Relaxed surfaces of BaZrO3 (Pm-3m)

Miller indices refer to the conventional cell with roughly a = 4.2 Å. A slab's termination, or an adsorbate's site, needn't be the most stable one. Unless it was free, the lattice is the bulk crystal's, which may come from another functional.

A (110) slab (14 Ba, 42 O and 14 Zr atoms), relaxed in r2SCAN+rVV10 with the first 26 atoms held:
70
Lattice="5.9306 0 0 0 8.3872 0 0 0 36.5573" pbc="T T F"
Ba 0 0 15.313
O 2.965 0 15.313
Zr 2.965 2.097 15.313
Ba 0 4.194 15.313
O 2.965 4.194 15.313
Zr 2.965 6.29 15.313
O 1.483 2.097 16.796
O 4.448 2.097 16.796
O 1.483 6.29 16.796
O 4.448 6.29 16.796
O 0 0 18.279
Ba 2.965 0 18.279
Zr 0 2.097 18.279
O 0 4.194 18.279
Ba 2.965 4.194 18.279
Zr 0 6.29 18.279
O 1.483 2.097 19.761
O 4.448 2.097 19.761
O 1.483 6.29 19.761
O 4.448 6.29 19.761
Ba 0 0 21.244
O 2.965 0 21.244
Zr 2.965 2.097 21.244
Ba 0 4.194 21.244
O 2.965 4.194 21.244
Zr 2.965 6.29 21.244
O 1.187 2.097 8.337
O 4.744 6.29 8.337
Ba 0 0 9.322
Ba 0 4.194 9.322
O 2.965 0 9.418
O 2.965 4.194 9.418
Zr 2.743 2.097 9.464
Zr 3.187 6.29 9.464
O 4.67 2.097 10.64
O 1.261 6.29 10.64
O 1.711 2.097 11.136
O 4.22 6.29 11.136
O 0 0 12.341
Zr 5.902 2.097 12.33
O 0 4.194 12.341
Zr 0.029 6.29 12.33
Ba 2.965 0 12.395
Ba 2.965 4.194 12.395
O 4.369 2.097 13.743
O 1.562 6.29 13.743
O 1.391 2.097 13.921
O 4.54 6.29 13.921
O 1.391 2.097 22.637
O 4.54 6.29 22.637
O 4.369 2.097 22.815
O 1.562 6.29 22.815
O 0 0 24.216
Ba 2.965 0 24.162
Zr 5.902 2.097 24.228
O 0 4.194 24.216
Ba 2.965 4.194 24.162
Zr 0.029 6.29 24.228
O 1.711 2.097 25.421
O 4.22 6.29 25.421
O 4.67 2.097 25.918
O 1.261 6.29 25.918
O 2.965 0 27.14
Zr 2.743 2.097 27.093
O 2.965 4.194 27.14
Zr 3.187 6.29 27.093
Ba 0 0 27.235
Ba 0 4.194 27.235
O 1.187 2.097 28.22
O 4.744 6.29 28.22
